Relaxed structures: amorphous SiO2/HfO2 with an oxide layer of 75% Ge and 25% Hg

Each slab has the added oxide between SiO2 below and HfO2 above. Learned potentials melted, quenched and relaxed it. DFT then relaxed only its middle, for up to 12 steps.

A slab (Ge6Hf24Hg2O110Si24), relaxed in r2SCAN:
166
Lattice="10.5 0 0 0 10.5 0 0 0 29" pbc="T T F"
O 3.967 4.629 5.08
O 3.258 1.998 5.315
O 1.226 3.705 5.371
O 4.621 7.228 5.413
Si 2.859 3.557 5.675
O 6.643 5.344 5.743
Si 5.016 5.669 5.827
O 9.648 1.973 6.143
O 9.304 4.615 6.123
O 6.356 9.007 6.077
O 3.869 9.921 6.132
O 8.404 7.239 6.181
Si 4.815 8.59 6.347
O 8.76 9.915 6.304
Si 10.417 3.417 6.354
Si 8.084 5.656 6.508
Si 3.644 0.997 6.562
Si 7.81 8.662 6.709
Si 8.967 0.831 7.092
O 5.014 1.647 7.15
O 2.965 3.715 7.286
O 4.716 5.544 7.405
O 2.458 1.23 7.704
O 7.546 1.38 7.65
O 0.539 3.223 7.872
O 4.599 8.04 7.876
O 8.011 5.58 8.136
O 2.336 6.853 8.06
Si 2.073 2.758 8.238
Si 6.07 1.26 8.297
Si 3.93 6.607 8.302
O 7.625 8.585 8.342
O 9.85 0.458 8.386
O 5.637 10.237 8.666
O 10.43 6.488 8.86
O 0.984 8.976 8.952
Si 1.216 7.397 9.081
Si 9.04 5.888 9.411
Si 6.511 9.111 9.454
Si 0.145 10.197 9.515
O 6.201 2.067 9.715
O 2.506 3.104 9.749
O 3.945 5.991 9.803
O 1.144 0.779 10.141
O 5.517 8.114 10.229
O 9.466 4.695 10.498
O 1.727 7.211 10.591
O 8.645 6.873 10.698
O 7.262 9.793 10.695
O 9.78 9.724 10.77
Si 2.954 6.304 11.067
Si 6.891 2.163 11.196
Si 2.615 3.397 11.337
O 3.378 0.472 11.353
O 8.357 1.446 11.411
Si 1.793 0.806 11.585
O 6.798 3.714 11.598
Si 8.508 10.304 11.552
O 2.362 4.932 11.676
Si 9.32 5.777 11.786
O 6.214 6.338 11.841
Si 5.316 7.676 11.787
O 4.063 3.054 11.999
O 1.621 2.348 12.107
O 3.804 7.152 12.111
O 6.056 1.286 12.315
Ge 4.363 1.395 12.459
Si 6.736 5.016 12.553
O 0.108 6.242 12.627
O 1.251 10.286 12.741
O 5.497 8.889 12.812
O 8.289 5.276 12.94
O 8.697 9.71 13.056
O 5.816 4.913 13.866
O 3.76 0.686 13.989
Ge 2.253 10.07 14.145
Hg 0.477 5.755 14.526
Si 8.122 9.367 14.53
O 7.159 8.05 14.557
O 3.158 8.699 14.594
O 7.043 0.128 14.779
Hf 5.162 9.21 14.785
O 4.312 2.94 15.201
O 7.165 2.981 15.204
Ge 5.699 3.93 15.272
O 9.46 1.624 15.359
O 1.639 0.405 15.556
Ge 7.742 1.469 15.767
O 9.014 9.337 15.869
Hf 3.366 1.561 16.235
O 4.878 0.163 16.283
Hg 7.168 6.754 16.286
O 1.622 2.723 16.362
O 0.89 5.395 16.41
O 5.278 8.141 16.409
Ge 0.24 1.646 16.54
O 5.595 5.032 16.615
O 7.633 0.85 17.39
O 0.104 0.302 17.762
O 3.66 2.714 17.916
O 10.244 2.787 17.923
Hf 1.297 4.297 17.949
Hf 8.712 9.642 17.916
O 3.029 0.255 17.988
Hf 4.876 9.472 17.954
O 3.226 8.235 18.115
O 10.325 8.238 18.115
O 6.656 3.112 18.188
O 8.109 6.319 18.263
O 6.896 8.835 18.319
Hf 5.03 4.162 18.441
O 3.018 5.223 18.631
Hf 1.568 9.382 18.619
Ge 9.691 6.832 19.02
O 0.221 5.497 19.167
O 5.254 0.524 19.31
Hf 6.998 1.721 19.501
O 5.383 5.854 19.459
O 8.694 0.31 19.58
Hf 3.344 1.557 19.638
Hf 3.417 6.907 19.64
Hf 10.309 1.66 19.667
Hf 6.787 7.257 19.659
O 1.648 2.893 19.889
O 1.537 0.313 19.994
O 5.024 8.272 20.037
O 4.99 2.953 20.148
O 8.717 7.915 20.097
O 1.747 8.038 20.11
O 8.661 2.809 20.161
O 3.381 1.714 21.756
O 6.878 1.716 21.754
O 10.377 1.714 21.751
O 3.381 6.965 21.754
O 6.874 6.965 21.756
O 10.379 6.964 21.751
O 3.382 4.242 21.947
O 6.876 4.242 21.948
O 10.381 4.239 21.946
O 3.382 9.491 21.947
O 6.877 9.493 21.945
O 10.379 9.491 21.946
Hf 1.631 3.126 22.234
Hf 5.129 3.124 22.238
Hf 8.628 3.126 22.235
Hf 1.629 8.377 22.233
Hf 5.13 8.374 22.236
Hf 8.628 8.377 22.235
Hf 3.382 0.461 23.338
Hf 6.88 0.462 23.338
Hf 10.38 0.464 23.335
Hf 3.381 5.711 23.337
Hf 6.878 5.71 23.339
Hf 10.381 5.711 23.334
O 1.626 1.757 23.708
O 5.133 1.755 23.714
O 8.631 1.756 23.71
O 1.627 7.005 23.704
O 5.129 7.004 23.712
O 8.631 7.002 23.705
O 1.632 4.563 23.761
O 5.128 4.561 23.769
O 8.629 4.561 23.762
O 1.632 9.816 23.759
O 5.13 9.812 23.765
O 8.628 9.813 23.761

A slab (Ge6Hf24Hg2O110Si24), relaxed in r2SCAN:
166
Lattice="10.5 0 0 0 10.5 0 0 0 29" pbc="T T F"
O 2.502 4.258 5.024
O 5.231 5.897 5.247
O 10.445 3.09 5.443
Si 3.899 4.96 5.674
O 7.493 2.953 5.868
O 7.966 6.501 5.903
Si 1.437 3.488 6.038
O 4.702 3.563 6.002
Si 9.06 3.06 6.383
Si 6.396 6.218 6.391
O 0.376 6.528 6.416
O 3.147 6.063 6.647
O 2.119 2.193 6.702
Si 6.14 3.351 6.751
Si 9.309 6.097 6.786
O 9.16 4.525 7.028
O 5.918 7.503 7.246
O 6.425 4.864 7.328
Si 1.668 5.991 7.337
O 9.197 1.808 7.417
O 1.319 4.409 7.397
O 5.834 2.175 7.82
O 5.696 10.062 7.985
O 3.481 0.656 8.066
O 9.209 6.753 8.235
Si 2.323 1.757 8.254
Si 6.169 8.598 8.406
Si 5.029 0.92 8.485
O 7.749 8.847 8.597
O 0.892 1.212 8.776
O 1.892 6.64 8.817
Si 9.854 1.72 8.899
O 3.227 2.924 8.882
O 4.255 5.23 9.4
Si 8.595 7.716 9.374
O 5.246 7.892 9.616
O 9.006 0.708 9.81
O 10.143 3.125 9.773
O 5.192 0.99 10.124
Si 3.579 3.914 10.079
O 7.707 6.64 10.153
Si 4.599 6.555 10.318
Si 1.647 6.724 10.412
O 9.241 8.673 10.514
O 0.483 5.538 10.678
O 2.183 3.826 10.878
Si 0.557 3.912 10.896
O 3.158 6.713 11.043
O 4.684 3.343 11.098
O 1.042 8.011 11.127
Si 9.227 10.207 11.069
Si 4.924 1.81 11.493
O 5.602 6.034 11.482
Si 7.184 6.255 11.611
O 0.148 10.489 11.796
O 8.091 4.994 12.069
O 8.103 10.454 12.205
O 3.704 1.174 12.343
O 0.172 3.43 12.382
O 6.185 1.879 12.539
Hg 10.474 7.171 12.634
O 7.453 7.425 12.69
Ge 6.85 0.412 13.332
O 5.781 9.547 13.302
Si 0.37 10.416 13.405
Si 8.514 4.802 13.631
O 1.963 10.302 13.734
Si 2.948 1.123 13.776
Si 0.006 2.79 13.903
O 8.786 3.23 13.941
O 10.184 1.21 14.046
O 1.925 2.383 14.019
O 9.812 5.735 14.003
Ge 6.362 8.012 13.955
O 10.076 9.114 13.978
O 4.956 7.136 14.358
O 7.22 5.043 14.536
O 4.676 4.095 14.639
Hf 6.44 3.204 14.755
O 6.836 1.126 14.923
O 3.826 1.259 15.14
O 2.378 6.765 15.099
O 7.587 8.222 15.214
O 0.38 3.636 15.27
Ge 9.259 8.688 15.523
Hf 4.253 5.699 15.636
Hf 0.673 5.66 15.683
O 10.22 7.389 16.086
Hg 2.737 8.508 16.102
Hf 2.272 2.557 16.186
O 2.466 4.655 16.27
O 5.514 9.457 16.282
O 9.265 10.092 16.48
O 6.222 3.014 16.65
O 1.266 0.952 16.733
O 6.019 6.376 16.652
Hf 5.441 0.888 16.93
Ge 6.063 8.059 17.162
O 3.162 9.918 17.451
O 3.849 2.254 17.617
O 0.408 5.398 17.632
O 8.233 4.594 17.763
O 4.277 5.115 17.769
Si 1.771 0.087 17.997
O 7.071 0.697 17.956
O 1.315 3.167 18.015
O 7.579 8.405 18.035
Hf 6.234 4.607 18.198
O 4.681 7.903 18.314
O 0.71 9.391 18.33
Hf 8.754 10.302 18.36
Hf 2.414 4.867 18.45
Ge 9.537 5.112 18.722
O 4.769 0.326 19.156
O 9.743 1.269 19.158
O 1.929 6.531 19.331
O 2.109 0.984 19.351
O 9.541 6.69 19.517
Ge 4.394 9.112 19.543
O 5.636 3.341 19.639
O 6.702 5.956 19.572
Hf 4.083 2.14 19.689
Hf 0.65 2.406 19.729
Hf 0.773 8.001 19.778
Hf 7.651 7.582 19.894
O 2.616 3.649 20.146
O 9.908 4.033 20.066
O 2.726 9.008 20.211
O 9.318 9.082 20.151
O 6.03 8.901 20.308
O 0.789 2.566 21.884
O 4.287 2.566 21.884
O 7.789 2.569 21.883
O 0.79 7.817 21.886
O 4.288 7.817 21.887
O 7.792 7.818 21.886
O 0.795 5.094 22.081
O 4.293 5.093 22.08
O 7.794 5.095 22.078
O 0.793 10.342 22.08
O 4.293 10.342 22.08
O 7.793 10.344 22.077
Hf 2.543 3.978 22.37
Hf 6.044 3.98 22.367
Hf 9.543 3.98 22.368
Hf 2.542 9.229 22.372
Hf 6.043 9.23 22.369
Hf 9.543 9.23 22.37
Hf 0.793 1.315 23.468
Hf 4.294 1.315 23.468
Hf 7.794 1.316 23.466
Hf 0.795 6.565 23.47
Hf 4.295 6.563 23.47
Hf 7.795 6.564 23.469
O 2.539 2.608 23.843
O 6.04 2.61 23.839
O 9.54 2.61 23.839
O 2.54 7.858 23.845
O 6.041 7.859 23.842
O 9.543 7.859 23.843
O 2.544 0.167 23.894
O 6.045 0.168 23.893
O 9.543 0.168 23.893
O 2.546 5.416 23.895
O 6.046 5.418 23.894
O 9.544 5.418 23.893

A slab (Ge6Hf24Hg2O110Si24), relaxed in r2SCAN:
166
Lattice="10.5 0 0 0 10.5 0 0 0 29" pbc="T T F"
O 4.016 4.548 5.251
O 9.2 5.596 5.323
O 5.059 8.904 5.332
O 1.372 5.433 5.37
O 3.246 7.139 5.431
O 6.581 5.103 5.457
O 7.426 7.683 5.496
O 5.934 2.507 5.615
O 7.062 10.428 5.569
O 8.515 2.015 5.718
O 2.529 9.743 5.709
Si 2.9 5.617 5.838
O 0.161 3.307 5.891
Si 5.436 4.038 5.922
Si 7.759 6.128 5.905
O 0.315 0.647 6.021
Si 0.003 4.905 6.044
Si 3.629 8.592 6.002
Si 6.535 8.962 5.998
Si 7.073 1.446 6.149
Si 9.963 1.967 6.421
Si 1.467 10.311 6.794
O 5.168 4.098 7.538
O 2.956 5.472 7.464
O 7.894 6.068 7.516
O 0.84 8.974 7.512
O 10.377 5.223 7.643
O 3.792 8.636 7.638
O 6.391 8.9 7.637
O 7.075 1.338 7.767
O 2.117 0.875 7.868
O 9.82 1.981 8.041
O 5.305 6.587 7.997
O 4.625 1.343 8.346
Si 4.356 5.309 8.262
Si 5.158 8.145 8.379
Si 9.157 5.873 8.496
O 9.669 7.371 8.91
Si 0.113 8.669 8.933
Si 6.094 1.426 9.01
Si 3.141 1.351 9.062
O 9.749 10.019 9.178
Si 9.395 1.072 9.332
O 2.966 2.828 9.748
O 4.12 5.144 9.824
O 8.639 5.111 9.817
O 6.78 0.207 9.933
O 6.077 2.749 9.916
O 5.227 8.538 9.907
O 1.214 8.45 10.093
O 7.95 1.082 10.198
O 3.024 0.373 10.376
O 10.15 1.862 10.515
Si 3.524 3.983 10.783
Si 8.655 4.895 11.43
O 3.386 7.625 11.431
Si 4.896 8.188 11.439
Si 6.177 2.927 11.523
Si 1.855 8.118 11.536
O 2.373 4.583 11.698
O 4.718 3.586 11.831
O 7.479 3.836 11.831
O 10.18 4.508 11.78
Si 2.558 0.453 11.955
O 5.801 6.974 11.963
Si 10.319 1.444 12.064
O 9.762 10.386 12.201
O 1.412 1.522 12.26
O 8.401 6.205 12.345
O 0.992 6.993 12.309
O 5.198 9.51 12.322
O 6.237 1.553 12.398
O 1.982 9.5 12.38
Ge 1.038 5.251 12.567
O 3.734 0.977 12.919
Si 5.25 0.449 13.076
O 9.672 2.36 13.186
Ge 7.052 6.922 13.161
O 7.622 8.576 13.367
Ge 8.879 9.752 13.539
O 1.104 4.884 14.262
O 8.172 0.589 14.421
O 6.355 6.113 14.527
O 5.541 0.315 14.661
O 10.046 9.029 14.701
Hg 3.544 7.766 14.964
Hf 9.157 2.384 15.066
Hg 2.808 4.343 15.191
O 7.84 3.829 15.325
Ge 6.767 0.313 15.919
Hf 6.255 4.732 15.976
O 0.333 2.167 16.098
O 4.531 3.604 16.067
Ge 9.129 8.492 16.055
O 7.454 9.188 16.162
O 8.637 6.871 16.437
O 7.982 1.475 16.573
O 5.631 0.749 17.325
O 6.025 6.124 17.543
O 3.036 5.98 17.559
O 2.258 3.535 17.709
O 9.458 8.904 17.748
Ge 0.801 2.416 17.803
O 6.42 3.542 17.822
O 2.829 8.855 17.817
Hf 4.09 2.285 17.942
O 9.692 3.706 17.889
O 5.895 8.632 18.038
O 2.237 1.192 18.086
Hf 7.589 7.568 18.07
Hf 4.181 7.459 18.171
Hf 8.138 2.414 18.35
O 10.07 1.331 18.646
Hf 2.504 5.007 19.22
O 7.946 6.038 19.286
O 0.828 6.135 19.321
Hf 2.606 10.057 19.3
Hf 5.919 10.19 19.32
O 7.671 0.769 19.383
O 4.322 0.906 19.449
Hf 6.072 4.905 19.353
Hf 9.494 10.051 19.403
O 4.324 3.568 19.517
Hf 9.795 5 19.459
O 4.398 6.118 19.707
O 7.828 8.778 19.805
O 0.844 3.58 19.863
O 7.803 3.613 19.936
O 4.27 8.859 19.906
O 0.797 9.303 19.86
O 2.563 4.782 21.495
O 6.065 4.783 21.494
O 9.563 4.782 21.493
O 2.562 10.034 21.506
O 6.065 10.033 21.504
O 9.561 10.034 21.509
O 2.563 2.253 21.693
O 6.061 2.254 21.694
O 9.562 2.255 21.695
O 2.563 7.508 21.698
O 6.062 7.507 21.698
O 9.563 7.507 21.699
Hf 0.813 3.368 21.976
Hf 4.312 3.367 21.978
Hf 7.811 3.369 21.976
Hf 0.813 8.621 21.991
Hf 4.313 8.62 21.988
Hf 7.812 8.621 21.989
Hf 2.562 0.784 23.088
Hf 6.062 0.782 23.087
Hf 9.561 0.786 23.09
Hf 2.562 6.029 23.081
Hf 6.062 6.03 23.081
Hf 9.562 6.028 23.081
O 0.812 1.93 23.505
O 4.311 1.928 23.509
O 7.81 1.93 23.506
O 0.812 4.734 23.451
O 4.313 4.733 23.451
O 7.815 4.734 23.451
O 0.812 7.174 23.509
O 4.311 7.174 23.51
O 7.81 7.174 23.509
O 0.813 9.988 23.465
O 4.316 9.986 23.462
O 7.81 9.987 23.465

A slab (Ge6Hf24Hg2O110Si24), relaxed in r2SCAN:
166
Lattice="10.5 0 0 0 10.5 0 0 0 29" pbc="T T F"
O 6.726 3.791 5.205
O 4.233 2.712 5.274
O 1.91 1.123 5.664
O 9.252 4.657 5.701
Si 5.255 3.833 5.89
O 4.84 5.424 5.868
O 0.233 6.815 6.018
O 0.331 9.541 6.04
Si 3.357 1.663 6.191
Si 7.985 3.82 6.233
O 4.16 0.255 6.419
O 8.543 8.26 6.493
O 8.288 2.269 6.551
Si 10.364 5.351 6.656
Si 10.164 8.204 6.653
Si 1.011 0.326 6.766
O 1.026 4.237 6.799
O 6.202 9.382 6.892
O 4.175 7.852 7.025
Si 4.406 6.244 7.234
Si 4.647 9.438 7.272
O 10.489 1.35 7.471
O 2.946 2.609 7.472
O 5.408 3.419 7.486
Si 7.622 9.087 7.546
O 7.623 4.59 7.623
O 3.037 5.492 7.625
Si 8.918 1.454 7.789
Si 2.288 4.052 7.8
O 8.337 10.475 7.883
O 1.908 10.267 7.99
O 9.9 5.67 8.188
O 10.433 8.205 8.267
O 5.475 5.844 8.443
Si 6.268 4.406 8.476
O 4.267 9.809 8.813
O 7.386 8.302 8.931
O 8.599 2.178 9.187
Si 10.288 6.881 9.194
O 1.782 3.888 9.337
Si 2.784 10.154 9.335
O 6.655 3.814 9.932
O 1.076 6.784 10.139
O 2.799 1.001 10.196
O 9.137 7.121 10.297
O 2.308 8.999 10.329
Si 7.636 2.584 10.402
Si 7.879 8.092 10.45
O 6.605 1.331 10.634
Si 1.9 4.126 10.927
O 3.014 5.314 11.063
O 7.961 9.611 11.136
Si 1.409 7.992 11.184
O 6.897 7.265 11.419
O 5.425 9.385 11.514
Si 6.631 10.49 11.518
O 0.388 4.272 11.565
Si 2.464 1.312 11.748
O 8.602 2.855 11.679
O 2.529 2.914 11.81
O 0.143 8.729 11.865
O 0.964 0.803 12.118
Si 3.264 6.179 12.406
O 2.215 7.404 12.434
Si 5.817 8.013 12.366
Si 9.767 3.622 12.566
O 4.698 6.889 12.573
O 3.593 0.671 12.724
O 6.502 0.622 13.063
Ge 0.269 9.997 13.07
O 8.942 4.829 13.305
O 2.921 5.202 13.589
Ge 4.887 1.202 13.76
O 10.431 2.785 13.805
O 4.934 2.918 13.816
O 6.409 8.506 13.796
O 9.202 10.093 13.807
O 1.517 9.755 14.287
Hf 7.483 10.063 14.754
Hf 3.658 3.958 14.926
Ge 8.523 4.932 14.984
O 8.274 6.645 15.237
O 5.098 0.518 15.341
Hg 6.177 6.635 15.42
O 7.145 3.897 15.507
O 2.68 2.08 15.571
Hg 1.137 6.41 15.562
O 7.905 1.332 15.661
Hf 0.716 2.749 15.661
O 1.781 4.47 15.706
O 4.364 5.756 15.708
Ge 1.203 9.73 16.015
O 9.765 4.363 16.077
O 0.237 8.211 16.058
O 0.274 0.737 16.295
Si 7.269 2.557 16.449
O 7.7 9.047 16.408
O 4.173 3.633 16.918
O 2.684 9.789 16.961
Hf 4.005 1.327 17.136
O 6.001 2.156 17.409
Hf 8.989 7.908 17.416
Ge 3.945 5.285 17.541
O 2.738 6.738 17.462
O 8.283 2.898 17.72
O 8.015 6.011 17.724
O 0.4 2.897 17.791
O 5.165 6.525 18.049
O 4.989 10.059 17.971
Hf 9.745 0.885 18.193
Hf 9.494 4.598 18.242
O 10.002 9.486 18.201
O 10.47 6.465 18.28
Hf 3.839 8.351 18.286
O 2.819 1.899 18.68
O 2.912 4.756 18.961
O 7.991 0.804 19.113
O 7.781 8.163 19.082
Hf 1.691 6.284 19.292
Hf 6.787 6.251 19.318
Hf 6.534 9.895 19.327
Ge 1.466 2.775 19.394
Hf 6.779 2.812 19.374
O 2.509 8.064 19.627
O 5.636 4.476 19.701
O 8.158 4.5 19.712
O 0.308 1.39 19.792
O 0.5 4.387 19.772
O 5.345 8.195 19.82
O 5.599 1.203 19.89
O 1.47 2.854 21.45
O 6.72 2.857 21.449
O 1.466 9.845 21.447
O 6.715 9.85 21.445
O 1.467 6.345 21.451
O 6.719 6.347 21.451
O 4.192 2.847 21.65
O 9.441 2.848 21.643
O 9.44 6.347 21.647
O 4.187 9.843 21.643
O 9.439 9.848 21.638
O 4.19 6.345 21.65
Hf 0.053 1.098 21.929
Hf 5.301 1.095 21.931
Hf 0.056 4.598 21.933
Hf 5.306 4.597 21.937
Hf 0.052 8.097 21.93
Hf 5.301 8.095 21.933
Hf 2.717 2.844 23.037
Hf 7.968 2.846 23.033
Hf 2.716 6.342 23.038
Hf 7.968 6.347 23.036
Hf 2.715 9.841 23.034
Hf 7.967 9.847 23.029
O 1.419 1.099 23.403
O 6.67 1.101 23.403
O 1.423 4.597 23.411
O 6.674 4.6 23.413
O 1.419 8.094 23.406
O 6.671 8.101 23.404
O 3.86 1.089 23.456
O 9.112 1.095 23.454
O 3.865 4.593 23.463
O 9.115 4.596 23.457
O 3.861 8.094 23.461
O 9.112 8.1 23.455

A slab (Ge6Hf24Hg2O110Si24), relaxed in r2SCAN:
166
Lattice="10.5 0 0 0 10.5 0 0 0 30" pbc="T T F"
O 2.177 1.953 5.361
O 4.917 3.121 5.623
O 10.025 1.533 5.779
O 7.594 2.522 5.875
O 1.139 9.95 5.881
O 7.888 10.375 6.008
Si 1.027 1.058 6.139
Si 3.613 2.255 6.134
O 4.228 0.771 6.308
Si 8.544 1.323 6.424
O 7.317 7.693 6.405
Si 6.32 3.353 6.46
O 6.665 4.953 6.468
O 0.892 7.412 6.62
O 9.104 5.886 6.741
O 3.289 8.769 6.759
Si 1.653 8.799 6.928
O 0.946 4.78 6.962
Si 7.544 6.204 7.048
Si 7.343 9.203 7.008
Si 0.102 6.146 7.27
Si 4.272 9.977 7.278
O 3.107 3.1 7.434
O 5.803 9.532 7.4
O 1.308 1.248 7.745
O 6.145 2.661 7.939
Si 2.081 4.221 7.97
O 8.712 1.345 8.069
O 3.034 5.487 8.325
O 8.376 9.32 8.288
O 1.35 9.315 8.47
O 7.179 6.339 8.627
O 3.615 0.023 8.663
O 10.498 6.438 8.849
Si 2.012 0.276 8.856
Si 8.544 0.18 9.192
O 1.287 3.703 9.287
Si 6.324 2.016 9.439
O 6.929 0.494 9.555
Si 3.467 6.076 9.765
O 4.91 6.781 9.777
O 4.881 2.37 10.087
O 9.252 4.23 10.129
Si 6.476 6.482 10.064
O 2.292 7.129 10.197
Si 0.686 6.806 10.278
O 1.755 0.714 10.392
O 7.378 2.668 10.44
O 9.614 10.489 10.375
Si 0.294 4.041 10.524
O 3.598 4.76 10.67
O 6.862 5.15 10.858
O 10.224 7.948 10.879
Si 7.958 3.991 11.092
O 6.96 7.649 11.069
Si 4.241 3.374 11.172
O 0.676 5.464 11.205
O 0.442 2.754 11.506
Si 9.734 9.325 11.543
Si 1.695 1.725 11.671
O 3.028 2.552 11.794
O 8.264 9.444 12.214
O 5.227 3.799 12.37
Si 7.264 8.215 12.543
O 8.328 3.788 12.641
O 0.259 9.492 12.766
O 1.528 1.083 13.145
O 5.906 8.696 13.296
Hg 9.075 2.145 13.515
O 8.111 7.271 13.577
Ge 4.52 3.96 13.952
O 2.923 4.793 13.98
Si 0.725 10.452 13.983
O 4.234 2.301 14.322
O 9.925 0.658 14.729
O 0.201 3.995 14.656
O 5.541 4.923 14.921
Ge 5.418 8.637 14.98
O 1.662 9.772 15.107
Si 8.339 7.39 15.192
Ge 1.824 4.431 15.263
O 4.243 7.505 15.539
O 5.079 10.202 15.563
O 8.945 5.992 15.732
Hg 1.736 7.809 15.748
O 9.204 8.643 15.704
O 8.357 3.031 15.778
O 6.797 7.677 15.781
Ge 9.511 4.351 15.905
Hf 4.142 1.383 16.016
O 2.389 3.021 16.172
O 1.34 5.835 16.265
Hf 5.43 6.066 16.547
O 5.563 2.392 16.746
Hf 9.288 10.354 16.846
Ge 7.186 2.815 17.105
O 6.896 4.736 17.178
O 7.673 0.852 17.388
O 10.363 3.989 17.435
O 3.842 5.337 17.406
O 0.199 1.02 17.704
O 3.185 1.228 17.828
Hf 1.55 2.484 17.979
O 1.558 7.327 18.435
Hf 0.454 5.732 18.504
O 5.854 6.825 18.513
O 9.375 9.392 18.565
O 8.969 6.254 18.742
O 7.55 2.983 18.801
O 2.016 4.33 18.969
O 5.465 9.833 18.998
Ge 3.672 5.042 19.108
Hf 7.056 4.977 19.178
O 1.962 9.827 19.36
Hf 7.069 0.682 19.537
O 5.192 4.359 19.617
Hf 3.761 0.279 19.669
Hf 0.167 0.214 19.786
O 5.364 1.694 19.907
O 1.685 1.848 19.864
O 8.966 1.327 20.047
Hf 5.643 8.028 20.14
Hf 8.971 7.775 20.195
Hf 1.946 7.991 20.308
O 3.461 6.269 20.366
O 7.404 9.092 20.361
O 0.322 6.268 20.477
O 7.206 6.464 20.607
O 3.828 8.841 20.599
O 0.084 8.884 20.774
O 7.247 3.795 21.209
O 0.12 3.649 21.387
O 3.609 3.634 21.459
O 3.579 1.071 21.594
O 0.231 1.106 21.692
O 7.105 1.239 21.659
Hf 8.929 2.589 21.808
Hf 5.408 2.703 21.751
Hf 1.869 2.665 21.851
O 1.905 7.12 22.247
O 5.407 7.119 22.241
O 8.919 7.116 22.245
Hf 0.176 5.582 22.445
Hf 3.676 5.586 22.443
Hf 7.181 5.583 22.443
O 1.925 4.597 22.942
O 5.426 4.6 22.94
O 1.91 9.691 22.923
O 5.415 9.692 22.911
O 8.91 9.687 22.926
O 8.925 4.593 22.951
Hf 0.155 0.289 23.47
Hf 3.657 0.291 23.46
Hf 7.158 0.291 23.472
O 1.915 1.627 23.625
O 5.414 1.627 23.628
O 8.916 1.623 23.643
Hf 5.413 8.027 24.047
Hf 1.912 8.023 24.052
Hf 8.916 8.019 24.053
O 0.167 6.768 24.19
O 3.666 6.772 24.184
O 7.166 6.774 24.181
O 0.162 9.209 24.772
O 3.668 9.213 24.763
O 7.155 9.212 24.772
